Relaxed structures: InAs/InAs0.125P0.875 on InAs0.75P0.25(001)

Each layer is strained to the substrate's lattice, and an alloy is one quasirandom cell.

Bulk InAs0.125P0.875, strained in its (001) plane (InAs0.125P0.875), relaxed in r2SCAN+rVV10:
{"group": "C2", "cell": {"a": 12.072, "b": 12.072, "c": 11.529, "beta": 90.0}, "sites": [["As", "4c", 0.1258, 0.1249, 0.126], ["In", "2a", 0, 0.255, 0], ["In", "2a", 0, 0.7496, 0], ["In", "2b", 0, 0.25, 0.5], ["In", "2b", 0, 0.7493, 0.5], ["In", "4c", 0.0002, 0.5005, 0.7489], ["In", "4c", 0.0025, 0.9976, 0.7468], ["In", "4c", 0.2473, 0.7521, 0.7459], ["In", "4c", 0.2474, 0.4977, 0.0031], ["In", "4c", 0.2497, 0.5004, 0.5009], ["In", "4c", 0.2498, 0.7498, 0.2502], ["P", "4c", 0.1241, 0.6251, 0.1261], ["P", "4c", 0.1242, 0.6249, 0.6239], ["P", "4c", 0.1249, 0.3759, 0.3762], ["P", "4c", 0.1249, 0.8741, 0.8742], ["P", "4c", 0.1251, 0.8742, 0.376], ["P", "4c", 0.1251, 0.3759, 0.8735], ["P", "4c", 0.1259, 0.1251, 0.6239]]}

A superlattice of the two layers (28 As, 48 In and 20 P atoms), relaxed in r2SCAN:
96
Lattice="8.5362 0 0 0 8.5362 0 0 0 35.7286" pbc="T T T"
In -0.001 8.532 0.738
In 4.28 4.308 0.79
In 8.525 4.272 0.755
In 4.268 8.494 0.773
As 2.124 4.276 2.292
As 6.412 4.276 2.314
As 2.124 8.527 2.288
As 6.412 8.527 2.291
In 2.133 2.133 3.816
In 6.403 2.128 3.824
In 2.124 6.402 3.833
In 6.412 6.407 3.84
As 0.002 2.132 5.359
As 4.266 2.132 5.355
As 0.002 6.404 5.378
As 4.266 6.403 5.36
In 0.001 0.004 6.901
In 4.267 0.001 6.894
In 0 4.263 6.899
In 4.268 4.267 6.892
As 2.136 0.001 8.43
As 6.401 0.001 8.431
As 2.136 4.267 8.43
As 6.401 4.267 8.43
In 2.135 2.133 9.963
In 6.402 2.134 9.965
In 2.134 6.403 9.962
In 6.402 6.402 9.964
As 0.002 2.132 11.497
As 4.267 2.132 11.496
As 0.002 6.404 11.498
As 4.267 6.404 11.497
In 0 0 13.035
In 4.268 0.001 13.033
In 0.005 4.268 13.027
In 4.263 4.267 13.024
As 6.4 4.266 14.545
As 2.136 0.002 14.571
As 6.401 0.002 14.568
As 2.136 4.266 14.568
In 2.135 2.135 16.109
In 6.402 2.146 16.092
In 2.14 6.402 16.1
In 6.396 6.391 16.083
As 4.277 2.146 17.634
As 8.528 2.146 17.631
As 4.277 6.391 17.632
As 8.528 6.391 17.607
In 4.315 0 19.147
In 8.491 8.525 19.128
In 4.271 4.269 19.187
In 8.533 4.281 19.168
P 2.125 4.28 20.609
P 6.411 4.278 20.615
As 2.126 8.527 20.607
P 6.412 8.526 20.618
In 6.446 2.136 22.031
In 2.088 2.176 22.063
In 2.131 6.362 22.101
In 6.406 6.399 22.069
As 4.275 2.139 23.513
P 8.527 2.141 23.522
P 4.275 6.395 23.513
P 8.529 6.396 23.519
In 0 8.534 24.947
In 4.273 4.309 24.989
In 8.53 4.271 24.957
In 4.267 8.494 24.979
P 2.127 4.274 26.396
P 6.409 4.274 26.395
P 2.127 8.53 26.395
P 6.409 8.53 26.394
In 2.135 2.134 27.822
In 6.402 2.139 27.812
In 2.129 6.403 27.832
In 6.407 6.397 27.822
P 4.274 2.142 29.249
P 8.53 2.142 29.248
P 8.53 6.395 29.248
P 4.274 6.395 29.251
In 4.31 0.001 30.666
In 4.271 4.268 30.698
In 8.533 4.275 30.687
In 8.496 8.531 30.655
P 2.127 4.278 32.124
P 6.408 4.276 32.127
As 2.129 8.528 32.133
P 6.409 8.528 32.133
In 6.447 2.137 33.543
In 2.087 2.179 33.582
In 2.133 6.359 33.62
In 6.404 6.398 33.581
As 4.278 2.141 35.035
P 8.525 2.143 35.042
P 4.278 6.393 35.034
P 8.526 6.393 35.036
